Relaxed surfaces of Zr5Te4 (I4/m)

Miller indices refer to the conventional cell with roughly a = 10.8 Å, c = 3.8 Å. A slab's termination, or an adsorbate's site, needn't be the most stable one. Unless it was free, the lattice is the bulk crystal's, which may come from another functional.

A (110) slab (4 Te and 5 Zr atoms), relaxed in r2SCAN:
9
Lattice="3.8817 0 0 1.9409 7.6806 0 0 0 20.1057" pbc="T T F"
Te 1.941 5.956 7.468
Zr 1.941 0.418 7.866
Te 3.882 2.547 8.284
Zr 3.882 5.127 9.586
Zr 0 0 10.053
Zr 1.941 2.553 10.52
Te 1.941 5.134 11.822
Zr 3.882 7.263 12.239
Te 3.882 1.724 12.638

A (110) slab with H added as an adsorbate (1 H, 8 Te and 10 Zr atoms), relaxed in r2SCAN with the first 10 atoms held:
19
Lattice="7.7635 0 0 1.9409 7.6806 0 0 0 20.1057" pbc="T T F"
Te 1.941 5.956 6.218
Te 5.823 5.956 6.218
Zr 1.941 0.418 6.616
Zr 5.823 0.418 6.616
Te 3.882 2.547 7.034
Te 7.763 2.547 7.034
Zr 3.882 5.127 8.336
Zr 7.763 5.127 8.336
Zr 0 0 8.803
Zr 3.882 0 8.803
H 1.941 0.487 9.09
Zr 5.821 2.546 9.26
Zr 1.94 2.575 9.274
Te 1.943 5.148 10.567
Te 5.818 5.134 10.559
Zr 3.888 7.286 10.992
Zr 7.756 7.272 10.974
Te 3.89 1.746 11.402
Te 7.755 1.739 11.399

A (110) slab with H added as an adsorbate (1 H, 8 Te and 10 Zr atoms), relaxed in r2SCAN with the first 10 atoms held:
19
Lattice="7.7635 0 0 1.9409 7.6806 0 0 0 20.1057" pbc="T T F"
Te 1.941 5.956 6.218
Te 5.823 5.956 6.218
Zr 1.941 0.418 6.616
Zr 5.823 0.418 6.616
Te 3.882 2.547 7.034
Te 7.763 2.547 7.034
Zr 3.882 5.127 8.336
Zr 7.763 5.127 8.336
Zr 0 0 8.803
Zr 3.882 0 8.803
H 3.882 7.145 8.894
Zr 5.823 2.547 9.264
Zr 1.938 2.566 9.259
Te 1.93 5.127 10.571
Te 5.831 5.122 10.57
Zr 3.886 7.253 10.99
Zr 7.758 7.274 10.972
Te 3.874 1.733 11.383
Te 7.771 1.724 11.386

A (110) slab with N added as an adsorbate (1 N, 8 Te and 10 Zr atoms), relaxed in RPBE with the first 10 atoms held:
19
Lattice="7.7945 0 0 1.9486 7.7546 0 0 0 20.1627" pbc="T T F"
Te 1.949 6.009 6.216
Te 5.846 6.009 6.216
Zr 1.949 0.419 6.631
Zr 5.846 0.419 6.631
Te 3.897 2.579 7.045
Te 7.794 2.579 7.045
Zr 3.897 5.188 8.363
Zr 7.794 5.188 8.363
Zr 0 0 8.831
Zr 3.897 0 8.831
N 7.795 7.258 8.654
Zr 1.953 2.574 9.287
Zr 5.842 2.577 9.314
Te 1.963 5.119 10.679
Te 5.831 5.116 10.67
Zr 7.785 7.301 10.93
Zr 3.903 7.281 11.088
Te 3.892 1.698 11.448
Te 7.794 1.691 11.443
